Relaxed surfaces of Sr2CaUO6 (P21/c)

Miller indices refer to the conventional cell with roughly a = 5.9 Å, b = 6.1 Å, c = 10.3 Å, beta = 125.0°. A slab's termination, or an adsorbate's site, needn't be the most stable one. Unless it was free, the lattice is the bulk crystal's, which may come from another functional.

A (001) slab (4 Ca, 24 O, 8 Sr and 4 U atoms), relaxed in r2SCAN with the first 20 atoms held:
40
Lattice="5.9291 0 0 0 6.0866 0 0 0 30.8515" pbc="T T F"
O 0.585 5.828 11.935
Sr 3.015 0.293 12.045
Sr 5.823 3.336 12.087
O 2.323 2.785 12.197
O 4.039 4.747 13.665
O 4.607 1.893 13.763
Ca 5.892 0 14.178
U 2.927 3.043 14.178
O 1.247 4.193 14.593
O 1.816 1.34 14.692
O 3.531 3.302 16.16
Sr 0.032 2.75 16.27
Sr 2.839 5.794 16.312
O 5.269 0.259 16.422
O 1.055 4.383 17.89
O 1.624 1.15 17.988
U 5.873 0 18.403
Ca 2.908 3.043 18.403
O 4.193 4.937 18.818
O 4.762 1.703 18.917
O 3.494 3.365 7.756
O 5.417 0.276 7.976
Sr 5.69 2.787 8.01
Sr 3.051 5.632 8.018
O 1.041 4.318 9.466
O 1.797 1.015 9.615
U 0.032 0 9.948
Ca 2.91 3.004 9.902
O 4.21 4.995 10.303
O 4.906 1.796 10.358
O 0.524 5.856 20.415
Sr 2.978 0.271 20.532
O 2.32 2.809 20.6
Sr 5.807 3.305 20.566
O 4.082 4.607 22.138
O 4.441 1.803 22.181
Ca 5.926 0.025 22.585
U 2.863 3.032 22.6
O 1.283 4.192 22.818
O 1.796 1.404 22.939

A (010) slab (4 Ca, 24 O, 8 Sr and 4 U atoms), relaxed in r2SCAN:
40
Lattice="5.9291 0 0 0.0374 8.4498 0 0 0 27.9568" pbc="T T F"
O 1.86 7.827 7.984
O 4.769 0.282 8.48
Sr 0.075 6.68 9.172
O 2.41 2.079 9.278
U 2.999 0.011 9.381
Ca 2.896 4.209 9.604
O 3.613 6.356 9.706
Sr 0.054 1.875 9.818
O 0.907 4.645 10.488
O 1.326 8.137 10.67
O 4.09 0.421 11.195
O 4.203 3.76 11.343
O 0.592 2.265 12.25
Sr 2.963 6.486 12.164
U 5.926 4.251 12.384
Ca 5.927 0.02 12.563
Sr 3.016 2.053 12.725
O 5.379 6.232 12.685
O 1.728 4.662 13.448
O 1.945 8.039 13.811
O 4.891 3.814 14.145
O 4.674 0.437 14.509
Sr 0.07 6.278 15.232
O 2.396 2.007 15.272
Ca 2.981 4.245 15.394
U 2.943 0.026 15.572
O 3.575 6.49 15.707
Sr 5.909 2.261 15.793
O 1.257 7.985 16.614
O 1.144 4.646 16.762
O 4.272 3.912 17.286
O 3.852 0.42 17.468
Sr 3.037 6.1 18.139
O 0.63 2.131 18.251
Ca 5.879 8.434 18.353
U 0.053 4.236 18.576
O 5.394 6.304 18.678
Sr 3.021 2.455 18.785
O 1.824 4.507 19.477
O 4.806 3.602 19.972

A (11-1) slab (6 Ca, 36 O, 12 Sr and 6 U atoms), relaxed in r2SCAN with the first 20 atoms held:
60
Lattice="8.4499 0 0 -0.0262 8.4971 0 0 0 26.9176" pbc="T T F"
O 6.432 8.144 11.957
O 3.68 6.131 12.182
O 0.383 6.391 12.177
O 2.22 3.524 12.318
U 4.199 4.137 12.577
Ca 8.424 4.137 12.577
Ca 4.186 8.386 12.577
U 8.411 8.386 12.577
O 6.177 4.75 12.835
O 8.014 1.883 12.976
O 4.717 2.143 12.971
O 1.966 0.131 13.196
Sr 2.095 6.361 14.44
Sr 2.065 2.222 14.552
O 3.776 4.484 14.581
O 7.892 7.939 14.56
Sr 6.333 1.693 14.848
O 0.479 4.472 14.841
O 4.595 7.927 14.819
Sr 6.277 6.05 14.96
O 6.51 4.173 7.905
O 3.924 1.914 8.146
O 2.25 8.114 8.146
O 0.261 2.277 8.191
Ca 8.441 0.007 8.397
Ca 4.266 4.185 8.364
U 8.409 4.224 8.376
U 4.191 8.46 8.369
O 6.174 0.219 8.734
O 8.261 6.205 8.817
O 4.393 6.484 8.82
O 1.941 4.387 8.862
Sr 2.141 2.165 10.195
Sr 2.075 6.531 10.275
O 3.81 0.317 10.38
O 7.891 3.856 10.367
O 4.618 3.801 10.546
Sr 6.324 6.086 10.544
O 0.482 0.326 10.572
Sr 6.301 1.905 10.672
O 6.473 3.781 16.296
O 3.599 1.725 16.478
O 0.44 2.059 16.462
O 2.172 7.609 16.556
U 0.02 4.061 16.848
U 4.165 8.23 16.823
Ca 8.349 8.319 16.833
Ca 4.153 3.97 16.897
O 6.156 0.44 17.045
O 4.78 6.246 17.139
O 8.005 6.047 17.301
O 1.949 4.349 17.533
Sr 2.072 1.913 18.646
Sr 1.75 6.675 18.749
O 7.969 3.647 18.84
O 3.7 8.43 18.806
Sr 6.166 5.427 18.941
O 0.439 0.164 19.009
Sr 6.432 1.789 19.015
O 4.814 3.542 19.03
